Relaxed structures: R-3m B13C2(0001) on P63/mmc V2AlC(0001)

1 cell of B13C2(0001) on 4 of V2AlC(0001), with [1-210] along [11-20]; the film is strained by +2.0% and +2.0% in the plane and −0.6% along its normal. The learned potential PET-MAD placed the film on the substrate, for up to three pairs of terminations. DFT then relaxed up to 6 Å on each side of the interface, with the rest of the substrate held and the rest of the film rigid, and the same atoms of each slab alone.

The interface (8 Al, 39 B, 14 C and 16 V atoms), relaxed in r2SCAN+rVV10:
77
Lattice="5.7595 0 0 -2.8797 4.9878 0 0 0 38.4" pbc="T T F"
Al 0.002 1.667 7.411
Al 2.881 1.667 7.411
Al -1.438 4.161 7.411
Al 1.441 4.161 7.411
V 1.441 0.833 9.616
V 4.32 0.833 9.616
V 0.001 3.327 9.616
V 2.881 3.327 9.616
C 0 0.004 10.739
C 2.88 0.004 10.739
C -1.44 2.497 10.739
C 1.44 2.497 10.739
V 0 1.665 11.871
V 2.88 1.665 11.871
V -1.44 4.159 11.871
V 1.44 4.159 11.871
Al 1.44 0.831 14.02
Al 4.32 0.831 14.02
Al 0 3.325 14.02
Al 2.88 3.325 14.02
V 0.001 1.67 16.181
V 2.884 1.66 16.162
V -1.436 4.154 16.18
V 1.434 4.152 16.181
C -2.879 4.987 17.248
C -1.423 2.501 17.285
C 1.429 2.5 17.285
C 0.002 4.97 17.284
V 1.469 0.844 18.39
V 4.3 0.842 18.392
V 2.883 3.293 18.39
V 0.001 3.324 18.455
B 0.003 1.148 19.947
B -1.876 4.407 19.946
B 1.886 4.41 19.947
C 2.88 1.661 20.399
B 1.52 0.874 20.861
B 4.243 0.875 20.86
B 2.882 3.232 20.861
B 0.003 1.713 21.561
B -1.391 4.127 21.562
B 1.397 4.129 21.561
C 0.004 3.323 21.841
B 0.935 0.535 22.603
B 4.827 0.539 22.604
B 2.881 3.909 22.604
B 0.003 3.322 23.289
B 1.965 1.13 23.889
B 3.802 1.132 23.892
B 2.879 2.72 23.89
C -0.002 3.325 24.706
B -1.406 2.521 24.97
B 1.397 2.509 24.968
B 0.002 4.944 24.967
B 1.402 0.804 25.574
B 4.36 0.815 25.576
B 2.871 3.369 25.576
C 5.759 0 25.841
B 2.872 0.607 26.632
B 1.968 2.196 26.633
B 3.792 2.184 26.635
B -2.804 4.942 27.259
B 0.901 2.806 27.856
B -0.918 2.751 27.967
B 0.035 4.403 27.965
C -2.784 4.932 28.699
B 0.02 1.548 28.932
B 1.547 4.198 28.933
B -1.416 4.138 29.073
B 1.575 2.416 29.334
B 2.992 0.055 29.711
B 4.327 2.366 29.711
C 2.891 1.654 30.055
B -0.609 3.677 30.513
B 0.202 2.215 30.574
B 1.06 3.704 30.577
B 1.85 2.256 31.031

The strained slab of R-3m B13C2(0001) alone (39 B and 6 C atoms), relaxed in r2SCAN+rVV10:
45
Lattice="5.7595 0 0 -2.8797 4.9878 0 0 0 25.6" pbc="T T F"
B -0.003 0.924 7.275
B -2.078 4.516 7.274
B 2.071 4.516 7.274
C 2.876 1.656 8.036
B 1.513 0.868 8.166
B 4.24 0.869 8.166
B 2.876 3.23 8.165
B -0.003 1.735 8.805
B -1.375 4.11 8.804
B 1.368 4.11 8.804
C -0.003 3.319 9.105
B 0.938 0.535 9.86
B 4.815 0.537 9.861
B 2.876 3.894 9.86
B -0.003 3.32 10.56
B 1.957 1.122 11.168
B 3.8 1.125 11.171
B 2.874 2.718 11.169
C -0.006 3.319 11.979
B -1.411 2.515 12.243
B 1.393 2.503 12.241
B -0.002 4.939 12.24
B 1.398 0.798 12.847
B 4.356 0.808 12.849
B 2.867 3.363 12.849
C 2.874 4.982 13.114
B 2.867 0.601 13.905
B 1.964 2.19 13.907
B 3.788 2.178 13.908
B -2.808 4.936 14.532
B 0.897 2.8 15.129
B -0.922 2.745 15.24
B 0.031 4.397 15.238
C -2.788 4.926 15.972
B 0.015 1.542 16.205
B 1.543 4.192 16.206
B -1.421 4.132 16.347
B 1.571 2.41 16.607
B 2.987 0.049 16.985
B 4.322 2.361 16.984
C 2.886 1.648 17.328
B 0.198 2.209 17.847
B -0.613 3.671 17.786
B 1.056 3.698 17.85
B 1.845 2.25 18.305

The interface (8 Al, 39 B, 14 C and 16 V atoms), relaxed in r2SCAN+rVV10:
77
Lattice="5.7595 0 0 -2.8797 4.9878 0 0 0 38.4" pbc="T T F"
Al 0.002 1.667 7.606
Al 2.881 1.667 7.606
Al -1.438 4.161 7.606
Al 1.441 4.161 7.606
V 1.441 0.833 9.81
V 4.32 0.833 9.81
V 0.001 3.327 9.81
V 2.881 3.327 9.81
C 0 0.004 10.934
C 2.88 0.004 10.934
C -1.44 2.497 10.934
C 1.44 2.497 10.934
V 0 1.665 12.066
V 2.88 1.665 12.066
V -1.44 4.159 12.066
V 1.44 4.159 12.066
Al 1.44 0.831 14.214
Al 4.32 0.831 14.214
Al 0 3.325 14.214
Al 2.88 3.325 14.214
V 0.002 1.666 16.358
V 2.862 1.652 16.383
V 1.408 4.138 16.382
V -1.434 4.157 16.357
C 2.879 4.987 17.413
C -1.439 2.494 17.453
C 1.421 2.488 17.506
C -0.014 4.972 17.508
V 1.367 0.788 18.611
V 4.333 0.829 18.592
V 2.885 3.336 18.592
V -0.088 3.273 18.698
B -0.077 1.608 20.031
B -1.523 4.114 20.031
B 2.791 4.934 20.089
B 3.978 2.295 20.225
B 0.682 2.685 21.133
B -0.21 4.23 21.132
B 1.539 4.211 21.064
C 3.594 2.072 21.741
B 3.548 0.48 22.106
B 2.193 2.828 22.107
B -0.805 2.856 22.221
B 2.168 4.574 22.731
B 0.715 2.006 22.783
B -0.783 4.596 22.782
C 0.683 0.39 23.021
B -0.207 3.2 23.837
B 1.637 3.189 23.798
B 0.7 4.806 23.797
B 0.701 0.402 24.465
B 3.568 1.004 25.105
B -1.255 2.586 25.101
B 2.671 2.603 25.105
C 0.701 0.402 25.899
B -0.697 1.217 26.163
B 2.106 1.208 26.161
B 3.574 3.771 26.162
B 3.588 0.357 26.769
B -0.704 2.924 26.77
B 2.1 2.914 26.767
C 0.701 3.728 27.117
B 2.685 1.546 27.806
B 4.482 1.55 27.807
B 3.58 3.1 27.805
B 0.7 3.736 28.576
B -0.187 0.911 29.023
B 1.589 0.91 29.021
B -2.182 4.363 29.022
C 0.704 3.721 30.035
B 0.702 2.089 30.07
B -0.714 4.54 30.07
B 2.12 4.543 30.074
B 2.292 1.312 30.496
B 4.878 1.31 30.507
B 3.584 3.557 30.502
C 3.584 2.061 30.801

The strained slab of R-3m B13C2(0001) alone (39 B and 6 C atoms), relaxed in r2SCAN+rVV10:
45
Lattice="5.7595 0 0 -2.8797 4.9878 0 0 0 24" pbc="T T F"
B 5.31 0.084 6.55
B 0.272 1.435 6.693
B -1.712 4.946 6.857
B 4.34 1.249 7.257
B 0.612 2.727 7.63
B 1.467 4.231 7.648
B -0.399 4.249 7.662
C 3.542 1.999 8.295
B 2.134 2.82 8.638
B -0.863 2.84 8.741
B 3.483 0.405 8.776
B 0.641 2.013 9.323
B -0.875 4.546 9.362
B 2.091 4.509 9.353
C 0.6 0.381 9.598
B 1.572 3.136 10.383
B -0.285 3.156 10.412
B 0.638 4.726 10.43
B 0.627 0.358 11.046
B 3.494 0.96 11.686
B -1.33 2.543 11.682
B 2.596 2.559 11.686
C 0.627 0.358 12.48
B 2.031 1.165 12.742
B 4.988 1.173 12.744
B 3.5 3.727 12.742
B 2.025 2.87 13.348
B 3.513 0.314 13.35
B -0.778 2.88 13.351
C 0.626 3.685 13.698
B 2.611 1.503 14.387
B 4.407 1.506 14.388
B 3.505 3.056 14.386
B 0.625 3.692 15.157
B -0.261 0.867 15.604
B 1.514 0.866 15.602
B -2.256 4.319 15.603
C 0.63 3.677 16.615
B 0.627 2.045 16.651
B -0.789 4.496 16.651
B 2.045 4.5 16.655
B 2.218 1.269 17.076
B 4.804 1.266 17.088
B 3.509 3.514 17.082
C 3.509 2.018 17.382

The interface (8 Al, 39 B, 14 C and 16 V atoms), relaxed in r2SCAN+rVV10:
77
Lattice="5.7595 0 0 -2.8797 4.9878 0 0 0 38.4" pbc="T T F"
Al 0.002 1.667 7.442
Al 2.881 1.667 7.442
Al -1.438 4.161 7.442
Al 1.441 4.161 7.442
V 1.441 0.833 9.647
V 4.32 0.833 9.647
V 0.001 3.327 9.647
V 2.881 3.327 9.647
C 0 0.004 10.77
C 2.88 0.004 10.77
C -1.44 2.497 10.77
C 1.44 2.497 10.77
V 0 1.665 11.902
V 2.88 1.665 11.902
V -1.44 4.159 11.902
V 1.44 4.159 11.902
Al 1.44 0.831 14.051
Al 4.32 0.831 14.051
Al 0 3.325 14.051
Al 2.88 3.325 14.051
V 2.84 1.638 16.22
V 0.036 1.659 16.199
V -1.423 4.186 16.204
V 1.442 4.157 16.21
C 4.296 2.48 17.243
C 0.065 0.036 17.319
C 2.885 0.004 17.376
C 1.446 2.496 17.374
V 4.382 0.852 18.366
V -0.057 3.291 18.381
V 2.924 3.371 18.373
V 1.544 0.896 18.75
B 3.289 1.892 19.866
B -0.587 1.88 20.278
B -1.534 3.523 20.28
B 0.354 3.515 20.379
C 2.302 1.318 21.006
B 0.942 2.108 21.371
B -0.57 4.732 21.37
B 3.719 2.136 21.509
B -0.527 1.282 22.009
B 0.922 3.844 21.974
B -2.021 3.874 22.009
C 2.322 4.654 22.264
B 0.39 2.45 23.066
B 4.306 2.475 23.096
B -0.549 4.083 23.066
B 2.328 4.657 23.726
B 2.35 0.281 24.342
B 1.427 1.872 24.341
B 3.259 1.871 24.352
C 2.344 4.667 25.152
B 0.869 0.485 25.413
B 3.826 0.493 25.416
B 2.338 3.047 25.414
B 0.863 2.191 26.02
B 3.819 2.201 26.022
B -0.528 4.622 26.021
C -0.534 3.004 26.287
B 1.423 0.807 27.092
B 3.27 0.812 27.094
B 2.343 2.409 27.092
B -0.536 3.019 27.703
B 0.393 0.216 28.388
B 4.296 0.218 28.389
B 2.345 3.596 28.39
C -0.534 3.01 29.143
B -0.536 1.422 29.433
B -1.908 3.798 29.442
B 0.837 3.803 29.442
B 0.991 0.561 30.078
B 3.701 0.562 30.075
B 2.345 2.908 30.079
C 2.344 1.345 30.193
B 5.226 0.623 30.959
B 1.53 4.202 30.968
B 3.161 4.2 30.968

The strained slab of R-3m B13C2(0001) alone (39 B and 6 C atoms), relaxed in r2SCAN+rVV10:
45
Lattice="5.7595 0 0 -2.8797 4.9878 0 0 0 25.6" pbc="T T F"
B 2.363 0.147 7.276
B -1.383 3.694 7.731
B 0.349 3.694 7.731
B -0.517 2.268 7.809
C 2.362 1.351 8.231
B 1.024 2.21 8.594
B 3.7 2.211 8.594
B -0.517 4.782 8.947
B -0.518 1.345 9.249
B -2.044 3.889 9.377
B 1.01 3.888 9.377
C 2.363 4.753 9.617
B 0.426 2.489 10.359
B 4.299 2.491 10.359
B -0.516 4.049 10.463
B 2.362 4.744 11.069
B 2.365 0.283 11.703
B 1.455 1.869 11.671
B 3.269 1.872 11.673
C 2.362 4.675 12.49
B 0.887 0.494 12.751
B 3.844 0.502 12.754
B 2.356 3.056 12.752
B 0.881 2.199 13.357
B 3.837 2.209 13.36
B -0.511 4.631 13.359
C -0.517 3.012 13.625
B 1.441 0.816 14.43
B 3.288 0.82 14.432
B 2.361 2.418 14.43
B -0.518 3.028 15.041
B 0.411 0.224 15.726
B 4.314 0.226 15.727
B 2.363 3.604 15.728
C -0.516 3.019 16.481
B -0.518 1.431 16.771
B -1.89 3.807 16.78
B 0.855 3.811 16.779
B 1.008 0.57 17.416
B 3.719 0.571 17.413
B 2.363 2.917 17.417
C 2.362 1.354 17.531
B 5.244 0.632 18.297
B 1.548 4.211 18.305
B 3.179 4.209 18.306
